Relaxed structures from a DFT study of a 4-layer stack of BN in Ab Bc Ab Ba stacking; sites lettered from the bottom, anions in capitals

They can include metastable forms, forms that only their symmetry keeps from distorting, and reference structures, such as a clean host or a free molecule. Many lattices were held, and may come from another functional.

A free-standing sheet (4 B and 4 N atoms), relaxed in r2SCAN+rVV10:
8
Lattice="2.1632 -1.2489 0 2.1632 1.2489 0 0 0 24" pbc="T T F"
N 0 0 7.088
B 1.442 0 7.09
N 1.442 0 10.366
B 2.884 0 10.366
N 0 0 13.63
B 1.442 0 13.63
B 0 0 16.914
N 1.442 0 16.917

A free-standing sheet (4 B and 4 N atoms), relaxed in rev-vdW-DF2:
8
Lattice="2.1726 -1.2544 0 2.1726 1.2544 0 0 0 24" pbc="T T F"
N 0 0 7.094
B 1.448 0 7.096
N 1.448 0 10.367
B 2.897 0 10.367
N 0 0 13.627
B 1.448 0 13.627
B 0 0 16.911
N 1.448 0 16.912

A free-standing sheet (4 B and 4 N atoms), relaxed in optB86b-vdW:
8
Lattice="2.1739 -1.2551 0 2.1739 1.2551 0 0 0 24" pbc="T T F"
N 0 0 7.115
B 1.449 0 7.116
N 1.449 0 10.373
B 2.899 0 10.373
N 0 0 13.62
B 1.449 0 13.62
B 0 0 16.891
N 1.449 0 16.892

A free-standing sheet (4 B and 4 N atoms), relaxed in LDA:
8
Lattice="2.156 -1.2447 0 2.156 1.2447 0 0 0 24" pbc="T T F"
N 0 0 7.153
B 1.437 0 7.155
N 1.437 0 10.381
B 2.875 0 10.381
N 0 0 13.609
B 1.437 0 13.609
B 0 0 16.855
N 1.437 0 16.858
